Relaxed structures: Pm-3m ScPt(111) on Fddd TiSi2(001)

1 cell of ScPt(111) on 1 of TiSi2(001), with [1-10] along [110]; the film is strained by +2.9% and +2.3% in the plane and −1.9% along its normal. The learned potential PET-MAD placed the film on the substrate, for up to three pairs of terminations. DFT then relaxed up to 6 Å on each side of the interface, with the rest of the substrate held and the rest of the film rigid, and the same atoms of each slab alone.

The interface (7 Pt, 7 Sc, 12 Si and 6 Ti atoms), relaxed in r2SCAN+rVV10:
32
Lattice="4.7565 0 0 2.3574 4.1312 0 0 0 38.4" pbc="T T F"
Si 2.381 1.488 7.229
Si 4.732 2.642 7.231
Ti 7.11 4.13 7.207
Si 4.777 1.376 9.338
Si 2.334 2.752 9.337
Ti 4.735 4.131 9.31
Si 1.158 0.661 11.443
Ti 3.556 2.065 11.445
Si 5.951 3.47 11.443
Si 3.538 0.669 13.56
Ti 1.192 2.065 13.566
Si 3.595 3.459 13.558
Ti 0.019 0 15.665
Si 2.441 1.397 15.703
Si 4.715 2.742 15.709
Si 4.895 1.383 17.785
Si 2.25 2.762 17.805
Ti 2.385 0.003 17.869
Pt 3.605 1.968 19.633
Sc 6.041 3.145 20.421
Pt 1.336 0.411 21.237
Sc 3.714 1.653 22.28
Pt 6.092 2.913 23.171
Sc 1.341 0.23 24.025
Pt 3.708 1.614 24.987
Sc 6.079 2.991 25.917
Pt 1.337 0.236 26.87
Sc 3.714 1.615 27.739
Pt 6.087 2.993 28.676
Sc 1.346 0.24 29.619
Pt 3.713 1.614 30.433
Sc 6.085 2.994 31.294

The strained slab of Pm-3m ScPt(111) alone (7 Pt and 7 Sc atoms), relaxed in r2SCAN+rVV10:
14
Lattice="4.7565 0 0 2.3574 4.1312 0 0 0 25.6" pbc="T T F"
Pt 3.725 1.634 7.074
Sc 6.093 3.009 7.56
Pt 1.349 0.254 8.606
Sc 3.72 1.63 9.516
Pt 6.073 2.996 10.389
Sc 1.355 0.256 11.297
Pt 3.741 1.641 12.245
Sc 6.112 3.018 13.174
Pt 1.371 0.264 14.127
Sc 3.747 1.642 14.996
Pt 6.12 3.02 15.934
Sc 1.379 0.267 16.876
Pt 3.746 1.642 17.691
Sc 6.118 3.022 18.551

The interface (7 Pt, 7 Sc, 12 Si and 6 Ti atoms), relaxed in r2SCAN+rVV10:
32
Lattice="4.7565 0 0 2.3574 4.1312 0 0 0 38.4" pbc="T T F"
Si 2.381 1.488 7.211
Si 4.732 2.642 7.213
Ti 7.11 4.13 7.189
Si 4.777 1.376 9.32
Si 2.334 2.752 9.319
Ti 4.735 4.131 9.292
Si 1.158 0.661 11.425
Ti 3.556 2.065 11.427
Si 5.951 3.47 11.425
Ti 1.186 2.064 13.538
Si 3.531 0.669 13.559
Si 3.594 3.465 13.554
Si 2.388 1.39 15.693
Si 4.705 2.725 15.667
Ti 2.344 4.093 15.681
Si 4.739 1.308 17.748
Ti 2.359 0.03 17.8
Si 2.342 2.719 17.962
Pt 2.329 3.954 20.032
Sc 4.703 2.47 20.059
Sc 2.325 0.921 21.402
Pt 4.695 1.909 22.602
Sc 2.313 3.443 23.175
Pt 2.349 0.765 24.212
Sc 4.701 2.178 25.171
Pt 2.316 3.555 26.1
Sc 2.329 0.8 27.013
Pt 4.696 2.179 28.019
Sc 2.313 3.555 28.841
Pt 2.329 0.802 29.703
Sc 4.701 2.179 30.825
Pt 2.323 3.56 31.292

The strained slab of Pm-3m ScPt(111) alone (7 Pt and 7 Sc atoms), relaxed in r2SCAN+rVV10:
14
Lattice="4.7565 0 0 2.3574 4.1312 0 0 0 25.6" pbc="T T F"
Sc 4.723 2.151 7.022
Pt 2.328 3.522 7.916
Sc 2.34 0.765 8.735
Pt 4.694 2.131 9.623
Sc 2.329 3.519 10.599
Pt 2.389 0.793 11.485
Sc 4.714 2.138 12.427
Pt 2.329 3.515 13.357
Sc 2.342 0.761 14.27
Pt 4.709 2.14 15.276
Sc 2.326 3.515 16.098
Pt 2.342 0.762 16.96
Sc 4.715 2.139 18.082
Pt 2.336 3.52 18.549
